Relaxed point defects in AgBa2TaO5 (Cmcm)

Each is one defect in a periodic cell, named by the atoms that it adds and removes. Nearby atoms may have rearranged, and its site needn't be the most stable one. Unless it was free, the lattice is the bulk crystal's, which may come from another functional.

Ba in place of one Ag atom (Ag7Ba17O40Ta8, charge +2, atomic moments summing to 1 μB), loosely relaxed in r2SCAN:
72
Lattice="0 8.0555 -7.8445 0 8.0555 7.8445 9.2436 0 -7.8445" pbc="T T T"
O 9.233 10.055 -12.286
O 6.393 8.021 -11.733
O 9.227 3.941 -9.861
O 9.233 11.594 -9.861
Ba 7.017 6.041 -9.774
O 4.284 7.872 -9.803
Ba 6.844 10.108 -9.781
O 9.24 13.975 -8.462
O 9.238 6.051 -8.053
O 6.534 8.092 -8.045
O 4.504 10.019 -8.039
Ta 4.588 8.051 -7.852
O 7.261 4.034 -7.832
Ag 9.242 8.101 -7.823
O 7.262 12.074 -7.847
O 4.661 6.081 -7.681
O 2.574 7.999 -7.562
Ba 0 7.866 -6.958
Ba 6.991 6.058 -5.93
O 4.836 8.248 -5.876
Ba 6.994 10.068 -5.907
Ba 6.69 2.14 -5.838
Ba 2.691 5.856 -5.819
Ba 2.54 10.196 -5.848
Ba 6.56 13.92 -5.818
O 9.242 10.165 -4.199
O 4.863 6.083 -4.115
O 4.385 14.141 -4.112
O 1.978 4.039 -3.951
Ta 0 4.12 -3.975
Ta 0 12.011 -3.952
O 7.264 12.099 -3.971
O 7.266 3.984 -3.946
O 2.847 8.015 -3.909
Ta 4.759 8.06 -3.91
O 6.942 8.072 -3.945
O 1.979 12.024 -3.92
Ag 4.623 4.041 -3.758
Ag 4.618 12.095 -3.761
O 4.458 1.967 -3.726
O 0.004 6.089 -3.66
Ag 0 8.13 -3.742
O 4.78 10.019 -3.722
Ba 2.238 2.032 -1.955
Ba 6.981 5.997 -2.004
O 4.936 7.865 -1.96
Ba 7.005 10.086 -1.952
Ba 2.257 14.051 -2.005
Ba 2.227 6.043 -1.934
Ba 2.393 10.1 -1.933
O 2.708 8.075 -0.179
O 4.72 10.018 -0.2
Ag 4.665 12.089 -0.156
O 0.014 2.064 -0.06
Ag 4.579 4.032 -0.143
Ta 0.001 4.018 -0.021
O 1.986 4.049 -0.016
Ta 4.656 8.051 -0.009
Ta 0.001 12.107 -0.04
O 1.984 12.076 -0.022
O 4.604 6.081 0.168
O 6.673 8.012 0.262
O 0.002 10.131 0.35
O 0.022 4.247 1.924
Ba 2.26 6.057 1.911
Ba 2.249 10.065 1.936
O 0.012 12.598 1.901
O 4.429 8.249 1.97
Ag 0 8.062 3.872
O 2.3 8.079 3.883
Ta 4.483 8.059 3.938
O 0.002 5.961 4.084

Ta in place of one Ag atom (Ag7Ba16O40Ta9, charge +4, atomic moments summing to 1.6 μB), loosely relaxed in r2SCAN:
72
Lattice="0 8.0555 -7.8445 0 8.0555 7.8445 9.2436 0 -7.8445" pbc="T T T"
O 9.084 10.118 -11.851
O 6.569 8.025 -11.519
Ba 7.002 6.023 -9.834
O 4.299 7.996 -9.78
Ba 6.909 10.097 -9.839
O 9.043 12.01 -9.8
O 7.287 3.979 -7.99
O 6.493 8.059 -7.852
O 4.42 10.001 -7.904
O 9.231 14.18 -7.949
O 9.237 1.931 -7.759
O 4.425 6.111 -7.79
O 1.942 8.055 -7.836
Ta 4.638 8.056 -7.847
Ag 4.625 12.08 -7.841
O 7.29 12.127 -7.693
Ba 6.892 2.057 -5.87
O 9.052 4.094 -5.891
Ba 6.911 6.008 -5.857
O 4.314 8.117 -5.912
Ba 6.992 10.087 -5.852
Ba 2.384 6.01 -5.849
Ba 2.324 10.086 -5.841
Ba 6.885 14.066 -5.827
O 6.575 8.07 -4.168
O 4.628 6.069 -3.993
Ag 0.003 8.048 -4.041
O 4.589 14.121 -4.005
Ta 0.089 4.027 -3.925
O 2.263 4.022 -3.923
Ag 4.624 4.027 -3.921
O 6.977 4.033 -3.926
Ta 9.156 4.024 -3.923
Ta 4.626 8.066 -3.921
O 1.834 12.08 -3.919
Ag 4.623 12.084 -3.923
O 7.408 12.079 -3.924
Ta 4.621 16.099 -3.924
O 4.637 1.985 -3.849
O 0.148 5.99 -3.769
O 9.094 5.99 -3.846
O 4.619 10.045 -3.849
O 2.674 8.056 -3.682
Ba 2.374 2.043 -1.999
O 0.189 3.871 -1.961
Ba 2.31 6.011 -1.972
Ba 6.898 6.003 -1.978
Ba 2.303 10.101 -1.991
Ba 6.885 10.096 -2.016
Ba 2.321 14.079 -2.002
O 4.94 8.006 -1.935
O 1.955 12.126 -0.155
O 0.001 6.012 -0.114
Ta 0.002 4.078 -0.009
O 4.825 6.106 0.042
O 2.757 8.047 -0.002
Ag 0.009 8.055 0.002
Ta 4.614 8.052 0
O 7.281 8.055 0.007
Ta 9.236 8.054 0.004
O 4.812 10.001 -0.05
Ta 0.001 12.029 0.007
Ag 4.626 12.086 -0.017
O 0.009 10.098 0.117
O 1.954 3.986 0.15
O 4.94 8.104 1.933
Ba 2.293 6.01 1.998
Ba 2.316 10.098 1.967
O 0.195 12.249 1.958
O 2.67 8.068 3.672
O 0.15 10.12 3.767
Ag 0.001 8.061 4.027

Ta in place of one Ag atom (Ag7Ba16O40Ta9, charge +2), loosely relaxed in r2SCAN:
72
Lattice="0 8.0555 -7.8445 0 8.0555 7.8445 9.2436 0 -7.8445" pbc="T T T"
Ta 9.233 4.088 -11.753
Ta 4.621 8.058 -11.753
Ta 9.234 12.04 -11.753
O 6.581 8.05 -11.543
O 9.219 6.007 -11.416
Ba 7.003 10.087 -9.867
O 9.219 3.762 -9.78
Ba 6.986 6.034 -9.848
O 4.28 7.99 -9.779
O 9.23 12.129 -9.761
O 9.231 5.994 -7.907
O 6.476 8.076 -7.856
O 4.371 10.004 -7.913
O 7.261 3.999 -7.829
Ta 9.232 4.043 -7.848
O 4.408 6.115 -7.793
O 1.958 8.06 -7.844
Ta 4.618 8.064 -7.848
O 7.268 12.12 -7.823
Ta 9.24 12.073 -7.813
Ag 9.234 8.054 -7.728
O 9.227 10.122 -7.69
Ta 0.002 8.044 -7.623
O 4.316 8.128 -5.916
Ba 6.871 2.057 -5.845
Ba 2.424 5.978 -5.834
Ba 6.917 5.987 -5.821
Ba 2.358 10.116 -5.843
Ba 6.951 10.123 -5.831
Ba 6.815 14.038 -5.83
Ag 0.005 8.001 -4.82
O 6.555 8.083 -4.175
O 4.639 6.081 -4.005
Ag 9.236 8.073 -3.989
O 4.617 14.137 -3.986
O 1.976 4.044 -3.89
O 7.249 4.025 -3.917
O 9.227 6.004 -3.925
Ta 4.604 8.056 -3.908
O 1.979 12.091 -3.911
O 7.247 12.083 -3.914
O 4.615 1.972 -3.83
Ag 4.625 4.029 -3.832
O 4.574 10.026 -3.805
Ag 4.608 12.083 -3.823
O 2.641 8.029 -3.714
O 0.001 10.099 -3.734
Ba 2.299 2.035 -2.002
Ba 2.222 6.033 -2.002
Ba 6.977 6.034 -1.987
Ba 2.23 10.09 -2.026
Ba 6.92 10.076 -2.003
Ba 2.255 14.085 -1.989
O 4.926 7.972 -1.931
Ag 4.615 4.029 -0.087
O 4.859 9.992 -0.069
Ag 4.611 12.08 -0.085
O 0.009 14.186 -0.103
O 1.958 4.004 -0.004
O 7.299 8.046 -0.011
O 2.738 8.074 0.003
Ta 4.593 8.056 0
O 1.971 12.099 0.008
O -0.001 1.921 0.091
O 4.813 6.11 0.06
O 4.928 8.117 1.928
O 0 3.958 1.964
Ba 2.31 5.979 2.023
Ba 2.272 10.121 2.023
O 0.007 12.377 1.974
O 2.671 8.057 3.653
O 0 10.136 3.671

Ta in place of one Ag atom (Ag7Ba16O40Ta9, charge +3, atomic moments summing to 0.6 μB), loosely relaxed in r2SCAN:
72
Lattice="0 8.0555 -7.8445 0 8.0555 7.8445 9.2436 0 -7.8445" pbc="T T T"
Ag 9.243 8.045 -11.91
O 9.231 5.999 -11.549
O 6.575 8.056 -11.498
O 9.235 3.783 -9.8
Ba 6.962 6.007 -9.847
O 4.285 7.975 -9.778
Ba 6.903 10.126 -9.847
O 9.239 11.873 -9.792
O 9.241 6.015 -8.067
Ta 9.243 4.09 -7.861
O 6.48 8.055 -7.853
O 4.425 10.005 -7.934
O 7.278 3.982 -7.834
O 4.419 6.11 -7.765
Ta 0.009 8.055 -7.845
O 1.964 8.06 -7.845
Ta 4.624 8.057 -7.846
Ag 9.241 8.054 -7.844
O 7.284 12.135 -7.841
O 9.236 10.093 -7.624
O 4.296 8.144 -5.914
Ba 6.917 2.051 -5.844
Ba 2.377 5.996 -5.831
Ba 6.905 5.996 -5.841
Ba 2.327 10.109 -5.843
Ba 6.962 10.099 -5.848
Ba 6.876 14.054 -5.83
O 6.576 8.073 -4.177
O 0.009 10.115 -4.143
O 4.643 6.082 -4.032
O 4.627 14.137 -4.022
O 1.983 4.035 -3.918
Ag 4.616 4.027 -3.925
O 7.26 4.023 -3.93
Ta 9.243 4.027 -3.923
Ta 4.622 8.054 -3.923
O 1.983 12.088 -3.922
Ag 4.629 12.082 -3.92
O 7.259 12.074 -3.933
Ta 9.242 12.082 -3.923
O 4.617 1.973 -3.825
O 4.6 10.027 -3.81
O 9.236 5.995 -3.707
O 2.668 8.035 -3.666
Ba 2.366 2.065 -2.018
Ba 2.274 6.003 -1.999
Ba 6.922 5.998 -2.003
Ba 2.331 10.122 -2.009
Ba 6.871 10.116 -2.017
Ba 2.326 14.049 -2.004
O 4.949 7.965 -1.93
O 0.014 14.181 -0.166
O 4.824 9.997 -0.084
O 1.962 3.984 -0.002
Ag 4.621 4.028 -0.004
O 7.304 8.05 -0.007
O 2.755 8.055 0.001
Ta 4.609 8.052 0.001
Ta 0.002 12.018 0.012
O 1.969 12.117 -0.009
Ag 4.622 12.082 -0.002
O 4.819 6.106 0.085
O 0.006 1.928 0.166
O 0.006 4.238 1.945
O 4.961 8.134 1.929
Ba 2.341 5.99 2.002
Ba 2.28 10.098 2
O 0.011 12.325 1.952
O 2.669 8.055 3.655
O 0.011 10.109 3.699
Ta 4.622 8.055 3.92
Ag 0.002 8.064 4.06

Ta in place of one Ba atom (Ag8Ba15O40Ta9, charge +3), loosely relaxed in r2SCAN:
72
Lattice="0 8.0555 -7.8445 0 8.0555 7.8445 9.2436 0 -7.8445" pbc="T T T"
Ag 9.117 7.969 -11.893
O 6.53 8.008 -11.595
Ba 6.967 6.024 -9.84
Ba 6.969 10.047 -9.797
O 4.226 7.982 -9.736
O 4.852 10.118 -8.209
O 6.523 7.94 -8.005
O 7.303 3.939 -7.891
O 7.336 12.151 -7.861
Ta 9.204 4.021 -7.773
Ag 4.502 4.142 -7.788
Ta 4.631 8.232 -7.789
Ag 9.12 16.022 -7.721
O 4.254 6.272 -7.605
O 9.191 10.086 -7.647
O 2.622 8.814 -7.198
Ba 6.765 2.014 -5.883
O 8.987 4.506 -5.884
Ba 6.703 6.091 -5.883
Ba 2.198 6.153 -5.887
O 5.023 8.379 -5.882
Ta 1.656 10.047 -5.884
Ba 7.061 10.154 -5.883
Ba 6.749 14.084 -5.883
O 2.624 8.818 -4.571
O 0.033 9.977 -4.598
O 1.922 11.565 -4.551
O 4.254 6.272 -4.167
O 9.19 10.089 -4.128
Ta 9.203 4.024 -3.993
Ag 4.502 4.143 -3.975
Ta 4.634 8.232 -3.976
O 4.509 14.139 -3.982
Ta 4.546 0.042 -3.887
O 7.303 3.94 -3.875
Ta 0.06 3.994 -3.899
O 2.03 3.99 -3.864
O 7.337 12.154 -3.908
O 4.628 2.011 -3.827
O 6.524 7.937 -3.761
Ag 4.649 12.119 -3.78
O 0.109 5.975 -3.577
O 4.854 10.12 -3.555
O 0.163 11.687 -2.068
Ba 2.35 6.036 -1.993
O 4.228 7.978 -2.029
Ba 6.971 10.044 -1.97
Ba 2.404 10.082 -2.008
Ba 2.395 2.029 -1.909
O 0.162 3.637 -1.858
Ba 6.969 6.024 -1.926
Ba 2.353 14.089 -1.93
O 0.247 5.88 -0.27
O 0.109 14.027 -0.344
O 6.527 8.009 -0.169
Ag 4.648 4.062 -0.147
O 4.631 10.065 -0.086
O 2.031 12.044 -0.059
Ag 0.094 7.989 0.016
Ta 4.543 8.096 -0.034
Ta 0.061 12.046 -0.022
O 4.511 6.082 0.054
O 2.58 8.092 0.109
O 1.924 3.511 0.632
O 0.033 1.921 0.664
Ba 2.414 5.977 1.964
O 4.702 8.129 1.962
Ba 2.286 10.09 1.96
O 0.097 12.299 1.961
O 2.582 8.095 3.814
Ag 0.095 7.992 3.905
O 0.244 5.882 4.194
